Relaxed structures from a DFT study of these cases:
- BCl3 adsorbed on Ge(100)-(2×1), with one H on each dimer atom
- the reaction Ge-H* + BCl3 → Ge-Cl* + BHCl2 on Ge(100)-(2×1), with one H on each dimer atom
- the reaction Ge-H* + BCl3 → Ge-BCl2* + HCl on Ge(100)-(2×1), with one H on each dimer atom

They can include metastable forms and reference structures, such as a clean host or a free molecule. Learned potentials proposed many of the starting structures, and made any amorphous part.

A slab (1 B, 3 Cl, 56 Ge and 24 H atoms), relaxed in r2SCAN+rVV10 with the first 32 atoms held:
84
Lattice="11.3135 0 0 0 11.3135 0 0 0 27.5" pbc="T T F"
H 3.677 0.848 6.007
H 9.331 0.846 6
H 4.808 1.98 6.007
H 10.467 1.982 6
H 0.846 3.674 6
H 6.505 3.677 6.007
H 1.982 4.811 6
H 7.637 4.808 6.007
H 3.674 6.503 6
H 9.334 6.505 6.007
H 4.811 7.639 6
H 10.465 7.637 6.007
H 0.848 9.334 6.007
H 6.503 9.331 6
H 1.98 10.465 6.007
H 7.639 10.467 6
Ge 2.828 0 6.937
Ge 8.485 0 6.937
Ge 0 2.828 6.937
Ge 5.657 2.828 6.937
Ge 2.828 5.657 6.937
Ge 8.485 5.657 6.937
Ge 0 8.485 6.937
Ge 5.657 8.485 6.937
Ge 1.414 1.414 8.352
Ge 7.071 1.414 8.352
Ge 4.243 4.243 8.352
Ge 9.899 4.243 8.352
Ge 1.414 7.071 8.352
Ge 7.071 7.071 8.352
Ge 4.243 9.899 8.352
Ge 9.899 9.899 8.352
Ge 11.291 0.021 9.758
Ge 8.506 2.806 9.757
Ge 2.807 2.852 9.758
Ge 0.024 5.635 9.758
Ge 5.633 5.679 9.758
Ge 2.85 8.461 9.757
Ge 8.464 8.507 9.758
Ge 5.679 11.292 9.758
Ge 4.244 1.418 11.083
Ge 7.069 4.242 11.083
Ge 9.902 7.072 11.084
Ge 1.413 9.895 11.082
Ge 9.899 1.415 11.251
Ge 1.418 4.247 11.256
Ge 4.239 7.069 11.256
Ge 7.07 9.898 11.253
Ge 8.486 5.656 12.44
Ge 2.829 11.311 12.436
Ge 5.655 2.832 12.45
Ge 0.002 8.482 12.451
Ge 8.485 0 12.709
Ge 0 2.832 12.707
Ge 2.828 5.659 12.726
Ge 5.655 8.482 12.71
Ge 1.493 1.33 13.986
Ge 6.992 1.496 13.999
Ge 4.331 4.166 14.018
Ge 9.819 4.328 13.998
Ge 7.153 6.986 13.996
Ge 1.329 7.154 14.021
Ge 9.979 9.819 14
Ge 4.159 9.98 13.995
Ge 3.363 2.281 15.239
Ge 5.131 0.524 15.254
Ge 7.963 3.355 15.257
Ge 6.206 5.123 15.269
Ge 10.768 6.191 15.268
Ge 9.009 7.958 15.256
Ge 2.293 9.033 15.262
Ge 0.526 10.792 15.256
H 5.497 0.152 16.702
H 2.965 2.616 16.686
H 8.345 2.977 16.699
H 5.862 5.506 16.715
H 11.113 5.81 16.715
H 8.627 8.336 16.697
H 2.676 8.69 16.711
H 0.154 11.176 16.698
Cl 2.846 5.767 17.406
B 2.804 4.414 18.505
Cl 1.274 3.721 18.963
Cl 4.285 3.806 19.186

A slab (1 B, 3 Cl, 56 Ge and 24 H atoms), relaxed in r2SCAN+rVV10 with the first 32 atoms held:
84
Lattice="11.3135 0 0 0 11.3135 0 0 0 27.5" pbc="T T F"
H 3.677 0.848 6.007
H 9.331 0.846 6
H 4.808 1.98 6.007
H 10.467 1.982 6
H 0.846 3.674 6
H 6.505 3.677 6.007
H 1.982 4.811 6
H 7.637 4.808 6.007
H 3.674 6.503 6
H 9.334 6.505 6.007
H 4.811 7.639 6
H 10.465 7.637 6.007
H 0.848 9.334 6.007
H 6.503 9.331 6
H 1.98 10.465 6.007
H 7.639 10.467 6
Ge 2.828 0 6.937
Ge 8.485 0 6.937
Ge 0 2.828 6.937
Ge 5.657 2.828 6.937
Ge 2.828 5.657 6.937
Ge 8.485 5.657 6.937
Ge 0 8.485 6.937
Ge 5.657 8.485 6.937
Ge 1.414 1.414 8.352
Ge 7.071 1.414 8.352
Ge 4.243 4.243 8.352
Ge 9.899 4.243 8.352
Ge 1.414 7.071 8.352
Ge 7.071 7.071 8.352
Ge 4.243 9.899 8.352
Ge 9.899 9.899 8.352
Ge 11.291 0.022 9.76
Ge 2.809 2.849 9.754
Ge 8.507 2.806 9.76
Ge 0.023 5.632 9.758
Ge 5.633 5.681 9.759
Ge 2.849 8.464 9.759
Ge 8.464 8.507 9.754
Ge 5.681 11.291 9.759
Ge 4.24 1.411 11.082
Ge 7.07 4.244 11.084
Ge 9.903 7.076 11.08
Ge 1.413 9.9 11.087
Ge 1.416 4.235 11.249
Ge 9.898 1.414 11.257
Ge 4.241 7.072 11.256
Ge 7.078 9.9 11.251
Ge 2.823 0.004 12.449
Ge 5.653 2.829 12.446
Ge 8.483 5.666 12.44
Ge 11.31 8.489 12.45
Ge 0.013 2.815 12.714
Ge 2.82 5.654 12.709
Ge 5.659 8.494 12.707
Ge 8.5 11.301 12.719
Ge 1.492 1.318 14.023
Ge 6.968 1.452 13.998
Ge 4.306 4.153 14.001
Ge 9.86 4.35 13.986
Ge 7.161 7.01 13.999
Ge 1.329 7.148 13.996
Ge 9.995 9.819 14.025
Ge 4.162 9.983 13.993
Ge 7.914 3.405 15.102
Ge 6.15 5.166 15.25
Ge 2.313 8.999 15.247
Ge 5.103 0.526 15.281
Ge 3.347 2.297 15.276
Ge 10.784 6.206 15.282
Ge 9.016 7.964 15.278
Ge 0.555 10.758 15.287
H 8.353 3.003 16.632
H 5.487 0.138 16.714
H 2.971 2.684 16.713
H 5.837 5.482 16.719
H 11.165 5.816 16.715
H 8.627 8.335 16.716
H 2.706 8.61 16.682
H 0.221 11.084 16.742
Cl 10.842 2.664 17.102
Cl 8.653 0.539 17.211
B 9.145 2.241 17.558
Cl 8.542 2.956 19.079

A slab (1 B, 3 Cl, 56 Ge and 24 H atoms), relaxed in r2SCAN+rVV10 with the first 32 atoms held:
84
Lattice="11.3135 0 0 0 11.3135 0 0 0 27.5" pbc="T T F"
H 3.677 0.848 6.007
H 9.331 0.846 6
H 4.808 1.98 6.007
H 10.467 1.982 6
H 0.846 3.674 6
H 6.505 3.677 6.007
H 1.982 4.811 6
H 7.637 4.808 6.007
H 3.674 6.503 6
H 9.334 6.505 6.007
H 4.811 7.639 6
H 10.465 7.637 6.007
H 0.848 9.334 6.007
H 6.503 9.331 6
H 1.98 10.465 6.007
H 7.639 10.467 6
Ge 2.828 0 6.937
Ge 8.485 0 6.937
Ge 0 2.828 6.937
Ge 5.657 2.828 6.937
Ge 2.828 5.657 6.937
Ge 8.485 5.657 6.937
Ge 0 8.485 6.937
Ge 5.657 8.485 6.937
Ge 1.414 1.414 8.352
Ge 7.071 1.414 8.352
Ge 4.243 4.243 8.352
Ge 9.899 4.243 8.352
Ge 1.414 7.071 8.352
Ge 7.071 7.071 8.352
Ge 4.243 9.899 8.352
Ge 9.899 9.899 8.352
Ge 11.292 0.021 9.757
Ge 8.507 2.806 9.757
Ge 2.807 2.852 9.758
Ge 0.024 5.635 9.758
Ge 5.633 5.679 9.757
Ge 2.85 8.461 9.758
Ge 8.464 8.507 9.759
Ge 5.678 11.292 9.758
Ge 4.243 1.416 11.085
Ge 7.067 4.241 11.082
Ge 9.902 7.072 11.084
Ge 1.414 9.898 11.082
Ge 9.901 1.415 11.251
Ge 1.418 4.246 11.256
Ge 4.239 7.067 11.255
Ge 7.07 9.899 11.253
Ge 2.828 -0.001 12.441
Ge 8.483 5.656 12.437
Ge 0.004 8.485 12.449
Ge 5.654 2.831 12.45
Ge 8.486 0.001 12.708
Ge 0.005 2.828 12.709
Ge 2.83 5.655 12.726
Ge 5.652 8.483 12.709
Ge 1.499 1.333 13.999
Ge 6.991 1.494 13.999
Ge 4.325 4.156 14.021
Ge 9.816 4.322 13.991
Ge 7.151 6.987 13.994
Ge 1.337 7.16 14.016
Ge 9.981 9.822 13.998
Ge 4.157 9.979 13.998
Ge 10.764 6.198 15.239
Ge 5.132 0.521 15.254
Ge 3.366 2.279 15.266
Ge 7.961 3.355 15.257
Ge 6.202 5.123 15.262
Ge 9.006 7.963 15.251
Ge 2.293 9.032 15.271
Ge 0.526 10.791 15.259
H 5.51 0.141 16.696
H 2.99 2.619 16.715
H 8.345 2.982 16.699
H 5.855 5.507 16.71
H 11.099 5.817 16.691
H 8.635 8.33 16.698
H 2.672 8.683 16.718
H 0.147 11.172 16.701
Cl 2.901 5.632 17.414
B 1.541 5.439 18.488
Cl 0.852 3.86 18.74
Cl 0.923 6.817 19.355

A slab (1 B, 3 Cl, 56 Ge and 24 H atoms), relaxed in r2SCAN+rVV10 with the first 32 atoms held:
84
Lattice="11.3135 0 0 0 11.3135 0 0 0 27.5" pbc="T T F"
H 3.677 0.848 6.007
H 9.331 0.846 6
H 4.808 1.98 6.007
H 10.467 1.982 6
H 0.846 3.674 6
H 6.505 3.677 6.007
H 1.982 4.811 6
H 7.637 4.808 6.007
H 3.674 6.503 6
H 9.334 6.505 6.007
H 4.811 7.639 6
H 10.465 7.637 6.007
H 0.848 9.334 6.007
H 6.503 9.331 6
H 1.98 10.465 6.007
H 7.639 10.467 6
Ge 2.828 0 6.937
Ge 8.485 0 6.937
Ge 0 2.828 6.937
Ge 5.657 2.828 6.937
Ge 2.828 5.657 6.937
Ge 8.485 5.657 6.937
Ge 0 8.485 6.937
Ge 5.657 8.485 6.937
Ge 1.414 1.414 8.352
Ge 7.071 1.414 8.352
Ge 4.243 4.243 8.352
Ge 9.899 4.243 8.352
Ge 1.414 7.071 8.352
Ge 7.071 7.071 8.352
Ge 4.243 9.899 8.352
Ge 9.899 9.899 8.352
Ge 11.29 0.023 9.76
Ge 2.807 2.85 9.755
Ge 8.506 2.807 9.76
Ge 0.025 5.634 9.758
Ge 5.634 5.678 9.759
Ge 2.85 8.463 9.76
Ge 8.464 8.507 9.754
Ge 5.679 11.291 9.759
Ge 4.247 1.42 11.083
Ge 7.068 4.242 11.086
Ge 9.895 7.069 11.078
Ge 1.412 9.899 11.086
Ge 7.076 9.899 11.249
Ge 9.899 1.414 11.257
Ge 1.42 4.241 11.251
Ge 4.24 7.069 11.256
Ge 2.825 0.01 12.442
Ge 8.483 5.659 12.442
Ge 11.305 8.485 12.444
Ge 5.653 2.833 12.455
Ge 8.481 0 12.716
Ge 0.002 2.835 12.71
Ge 2.838 5.643 12.719
Ge 5.674 8.472 12.706
Ge 1.503 1.349 14.006
Ge 6.989 1.499 14.004
Ge 4.335 4.164 14.028
Ge 9.818 4.33 13.993
Ge 7.159 6.982 14.012
Ge 1.304 7.108 13.992
Ge 9.967 9.81 14.007
Ge 4.209 10.004 13.98
Ge 2.262 9.052 15.097
Ge 5.13 0.546 15.281
Ge 3.359 2.305 15.283
Ge 7.967 3.357 15.255
Ge 6.206 5.123 15.282
Ge 10.763 6.177 15.286
Ge 9.013 7.951 15.281
Ge 0.503 10.814 15.257
H 2.69 8.632 16.608
H 5.51 0.138 16.711
H 2.974 2.672 16.723
H 8.358 2.972 16.691
H 5.867 5.496 16.729
H 11.141 5.769 16.711
H 8.63 8.338 16.716
H 0.192 11.129 16.725
Cl 2.912 6.133 17.141
B 2.651 7.8 17.789
Cl 1.01 8.142 18.427
Cl 4.04 8.526 18.652

A slab (1 B, 3 Cl, 56 Ge and 24 H atoms), relaxed in r2SCAN+rVV10 with the first 32 atoms held:
84
Lattice="11.3135 0 0 0 11.3135 0 0 0 27.5" pbc="T T F"
H 3.677 0.848 6.007
H 9.331 0.846 6
H 4.808 1.98 6.007
H 10.467 1.982 6
H 0.846 3.674 6
H 6.505 3.677 6.007
H 1.982 4.811 6
H 7.637 4.808 6.007
H 3.674 6.503 6
H 9.334 6.505 6.007
H 4.811 7.639 6
H 10.465 7.637 6.007
H 0.848 9.334 6.007
H 6.503 9.331 6
H 1.98 10.465 6.007
H 7.639 10.467 6
Ge 2.828 0 6.937
Ge 8.485 0 6.937
Ge 0 2.828 6.937
Ge 5.657 2.828 6.937
Ge 2.828 5.657 6.937
Ge 8.485 5.657 6.937
Ge 0 8.485 6.937
Ge 5.657 8.485 6.937
Ge 1.414 1.414 8.352
Ge 7.071 1.414 8.352
Ge 4.243 4.243 8.352
Ge 9.899 4.243 8.352
Ge 1.414 7.071 8.352
Ge 7.071 7.071 8.352
Ge 4.243 9.899 8.352
Ge 9.899 9.899 8.352
Ge 11.292 0.023 9.756
Ge 8.509 2.807 9.757
Ge 2.806 2.851 9.76
Ge 0.023 5.634 9.76
Ge 5.634 5.678 9.756
Ge 2.85 8.462 9.757
Ge 8.464 8.506 9.759
Ge 5.678 11.292 9.758
Ge 4.242 1.415 11.086
Ge 7.07 4.242 11.08
Ge 9.9 7.07 11.087
Ge 1.415 9.9 11.08
Ge 9.907 1.421 11.251
Ge 1.414 4.243 11.259
Ge 4.236 7.063 11.251
Ge 7.071 9.9 11.252
Ge 2.824 0 12.445
Ge 5.657 2.832 12.445
Ge 8.484 5.653 12.445
Ge 0.004 8.487 12.444
Ge 8.492 0.008 12.7
Ge 0.005 2.83 12.725
Ge 2.827 5.651 12.725
Ge 5.649 8.479 12.7
Ge 1.505 1.332 14.016
Ge 7 1.498 13.99
Ge 4.325 4.152 14.015
Ge 9.813 4.325 14.012
Ge 7.139 6.986 13.989
Ge 1.333 7.158 14.012
Ge 9.984 9.832 13.989
Ge 4.158 9.971 13.989
Ge 5.151 0.505 15.236
Ge 10.744 6.227 15.235
Ge 8.987 7.984 15.233
Ge 3.394 2.262 15.26
Ge 7.95 3.358 15.267
Ge 6.187 5.127 15.265
Ge 2.299 9.02 15.268
Ge 0.53 10.783 15.266
H 5.526 0.13 16.68
H 3.071 2.582 16.722
H 8.325 2.975 16.709
H 5.816 5.512 16.708
H 11.057 5.915 16.708
H 8.622 8.348 16.683
H 2.683 8.647 16.709
H 0.145 11.155 16.709
Cl 2.517 5.334 17.631
Cl 0.368 3.2 17.711
B 1.036 4.7 18.304
Cl 0.271 5.521 19.635

A slab (1 B, 3 Cl, 56 Ge and 24 H atoms), relaxed in r2SCAN+rVV10 with the first 32 atoms held:
84
Lattice="11.3135 0 0 0 11.3135 0 0 0 27.5" pbc="T T F"
H 3.677 0.848 6.007
H 9.331 0.846 6
H 4.808 1.98 6.007
H 10.467 1.982 6
H 0.846 3.674 6
H 6.505 3.677 6.007
H 1.982 4.811 6
H 7.637 4.808 6.007
H 3.674 6.503 6
H 9.334 6.505 6.007
H 4.811 7.639 6
H 10.465 7.637 6.007
H 0.848 9.334 6.007
H 6.503 9.331 6
H 1.98 10.465 6.007
H 7.639 10.467 6
Ge 2.828 0 6.937
Ge 8.485 0 6.937
Ge 0 2.828 6.937
Ge 5.657 2.828 6.937
Ge 2.828 5.657 6.937
Ge 8.485 5.657 6.937
Ge 0 8.485 6.937
Ge 5.657 8.485 6.937
Ge 1.414 1.414 8.352
Ge 7.071 1.414 8.352
Ge 4.243 4.243 8.352
Ge 9.899 4.243 8.352
Ge 1.414 7.071 8.352
Ge 7.071 7.071 8.352
Ge 4.243 9.899 8.352
Ge 9.899 9.899 8.352
Ge 11.289 0.022 9.757
Ge 2.807 2.85 9.758
Ge 8.507 2.805 9.757
Ge 0.022 5.635 9.759
Ge 5.635 5.679 9.757
Ge 2.851 8.464 9.756
Ge 8.463 8.508 9.759
Ge 5.68 11.292 9.759
Ge 4.244 1.414 11.085
Ge 7.07 4.24 11.081
Ge 9.9 7.073 11.085
Ge 1.414 9.9 11.081
Ge 9.893 1.409 11.253
Ge 1.414 4.242 11.252
Ge 4.246 7.075 11.251
Ge 7.073 9.901 11.257
Ge 5.66 2.827 12.448
Ge 8.484 5.655 12.441
Ge 0.001 8.489 12.447
Ge 2.828 11.312 12.442
Ge 8.482 0 12.725
Ge 11.309 2.822 12.704
Ge 2.833 5.66 12.705
Ge 5.657 8.49 12.716
Ge 1.489 1.329 13.993
Ge 6.982 1.497 14.018
Ge 4.324 4.167 13.995
Ge 9.816 4.317 13.992
Ge 7.151 6.986 14
Ge 1.341 7.154 13.994
Ge 9.988 9.82 14.013
Ge 4.16 9.987 14.005
Ge 3.342 2.311 15.245
Ge 10.801 6.169 15.243
Ge 9.039 7.928 15.236
Ge 5.1 0.549 15.262
Ge 7.953 3.366 15.263
Ge 6.185 5.128 15.263
Ge 2.303 9.013 15.262
Ge 0.542 10.781 15.269
H 5.43 0.196 16.717
H 2.963 2.688 16.688
H 8.34 3.006 16.708
H 5.807 5.508 16.705
H 11.167 5.801 16.692
H 8.691 8.254 16.698
H 2.682 8.632 16.704
H 0.18 11.162 16.714
Cl 8.34 11.23 17.497
Cl 6.32 9.121 18.285
B 7.908 9.824 18.436
Cl 9.045 9.172 19.581

A molecule (1 B, 2 Cl and 1 H atoms), relaxed in r2SCAN+rVV10:
4
pbc="F F F"
H 0.637 0.394 -1.085
B 0.065 0.04 -0.11
Cl -1.109 -1.235 -0.217
Cl 0.407 0.801 1.412

A slab (1 B, 2 Cl, 56 Ge and 23 H atoms), relaxed in r2SCAN+rVV10 with the first 32 atoms held:
82
Lattice="11.3135 0 0 0 11.3135 0 0 0 27.5" pbc="T T F"
H 3.677 0.849 6.007
H 9.331 0.846 6
H 4.808 1.98 6.007
H 10.467 1.982 6
H 0.846 3.674 6
H 6.505 3.677 6.007
H 1.982 4.811 6
H 7.637 4.808 6.007
H 3.674 6.503 6
H 9.334 6.505 6.007
H 4.811 7.639 6
H 10.465 7.637 6.007
H 0.849 9.334 6.007
H 6.503 9.331 6
H 1.98 10.465 6.007
H 7.639 10.467 6
Ge 2.828 0 6.937
Ge 8.485 0 6.937
Ge 0 2.828 6.937
Ge 5.657 2.828 6.937
Ge 2.828 5.657 6.937
Ge 8.485 5.657 6.937
Ge 0 8.485 6.937
Ge 5.657 8.485 6.937
Ge 1.414 1.414 8.352
Ge 7.071 1.414 8.352
Ge 4.243 4.243 8.352
Ge 9.899 4.243 8.352
Ge 1.414 7.071 8.352
Ge 7.071 7.071 8.352
Ge 4.243 9.899 8.352
Ge 9.899 9.899 8.352
Ge 11.291 0.022 9.759
Ge 8.507 2.804 9.756
Ge 2.806 2.85 9.759
Ge 0.022 5.635 9.757
Ge 5.635 5.679 9.758
Ge 2.85 8.462 9.756
Ge 8.463 8.508 9.759
Ge 5.679 11.292 9.757
Ge 4.243 1.414 11.084
Ge 7.071 4.24 11.08
Ge 9.9 7.071 11.083
Ge 1.418 9.902 11.082
Ge 9.898 1.413 11.256
Ge 1.413 4.244 11.254
Ge 4.242 7.074 11.252
Ge 7.069 9.901 11.254
Ge 5.657 2.829 12.444
Ge 8.484 5.654 12.439
Ge 0.007 8.482 12.442
Ge 2.832 11.312 12.447
Ge 8.481 0 12.718
Ge 11.312 2.83 12.713
Ge 2.831 5.658 12.711
Ge 5.652 8.489 12.713
Ge 1.494 1.33 13.997
Ge 6.987 1.501 14.007
Ge 4.326 4.163 14
Ge 9.815 4.329 14.002
Ge 7.15 6.988 13.987
Ge 1.341 7.16 14.003
Ge 9.988 9.814 13.998
Ge 4.163 9.986 14.013
Ge 5.121 0.543 15.267
Ge 3.353 2.302 15.255
Ge 7.951 3.367 15.263
Ge 6.186 5.133 15.259
Ge 10.789 6.193 15.255
Ge 9.003 7.94 15.261
Ge 2.298 9.021 15.271
Ge 0.531 10.785 15.267
H 5.489 0.187 16.716
H 2.973 2.683 16.696
H 8.329 2.989 16.706
H 5.808 5.511 16.7
H 11.155 5.823 16.703
H 2.674 8.639 16.713
H 0.159 11.184 16.703
B 8.505 8.548 17.148
Cl 6.828 8.791 17.581
Cl 9.75 8.881 18.328

A slab (1 B, 2 Cl, 56 Ge and 23 H atoms), relaxed in r2SCAN+rVV10 with the first 32 atoms held:
82
Lattice="11.3135 0 0 0 11.3135 0 0 0 27.5" pbc="T T F"
H 3.677 0.848 6.007
H 9.331 0.846 6
H 4.808 1.98 6.007
H 10.467 1.982 6
H 0.846 3.674 6
H 6.505 3.677 6.007
H 1.982 4.811 6
H 7.637 4.808 6.007
H 3.674 6.503 6
H 9.334 6.505 6.007
H 4.811 7.639 6
H 10.465 7.637 6.007
H 0.848 9.334 6.007
H 6.503 9.331 6
H 1.98 10.465 6.007
H 7.639 10.467 6
Ge 2.828 0 6.937
Ge 8.485 0 6.937
Ge 0 2.828 6.937
Ge 5.657 2.828 6.937
Ge 2.828 5.657 6.937
Ge 8.485 5.657 6.937
Ge 0 8.485 6.937
Ge 5.657 8.485 6.937
Ge 1.414 1.414 8.352
Ge 7.071 1.414 8.352
Ge 4.243 4.243 8.352
Ge 9.899 4.243 8.352
Ge 1.414 7.071 8.352
Ge 7.071 7.071 8.352
Ge 4.243 9.899 8.352
Ge 9.899 9.899 8.352
Ge 11.291 0.022 9.758
Ge 8.507 2.806 9.756
Ge 2.807 2.85 9.759
Ge 0.022 5.635 9.758
Ge 5.634 5.679 9.759
Ge 2.853 8.463 9.757
Ge 8.462 8.507 9.759
Ge 5.678 11.292 9.758
Ge 4.243 1.414 11.085
Ge 7.068 4.239 11.082
Ge 9.9 7.071 11.083
Ge 1.417 9.899 11.08
Ge 9.896 1.415 11.252
Ge 1.414 4.244 11.254
Ge 4.244 7.072 11.256
Ge 7.07 9.901 11.255
Ge 2.828 -0.001 12.445
Ge 5.658 2.825 12.448
Ge 8.489 5.649 12.442
Ge 0.003 8.487 12.439
Ge 8.481 0.004 12.714
Ge 11.312 2.826 12.711
Ge 2.827 5.659 12.713
Ge 5.657 8.489 12.719
Ge 1.494 1.331 14
Ge 6.985 1.494 14.013
Ge 4.327 4.164 13.998
Ge 9.812 4.317 14.003
Ge 7.158 6.982 13.998
Ge 1.329 7.156 14.002
Ge 9.982 9.82 13.987
Ge 4.156 9.983 14.008
Ge 5.113 0.537 15.267
Ge 3.354 2.305 15.255
Ge 7.95 3.359 15.27
Ge 6.186 5.126 15.267
Ge 10.779 6.181 15.256
Ge 9.032 7.965 15.261
Ge 2.289 9.019 15.264
Ge 0.524 10.784 15.259
H 5.468 0.17 16.716
H 2.973 2.684 16.697
H 8.334 2.984 16.712
H 5.791 5.5 16.704
H 11.151 5.817 16.704
H 2.667 8.641 16.706
H 0.144 11.162 16.701
B 8.425 8.465 17.147
Cl 8.155 10.142 17.568
Cl 8.122 7.225 18.34
